Relaxed surfaces of Bi2Te2Se (R-3m)

Miller indices refer to the conventional cell with roughly a = 4.3 Å, c = 31.8 Å. A slab's termination, or an adsorbate's site, needn't be the most stable one. Unless it was free, the lattice is the bulk crystal's, which may come from another functional.

A (0001) slab (4 Bi, 2 Se and 4 Te atoms), relaxed in r2SCAN+rVV10:
10
Lattice="4.3025 0 0 -2.1513 3.7261 0 0 0 31.9791" pbc="T T F"
Te 0 0 7.242
Bi 2.151 1.242 8.992
Se 0 2.484 10.847
Bi 0 0 12.693
Te 2.151 1.242 14.452
Te 0 2.484 17.527
Bi 0 0 19.286
Se 2.151 1.242 21.132
Bi 0 2.484 22.987
Te 0 0 24.737
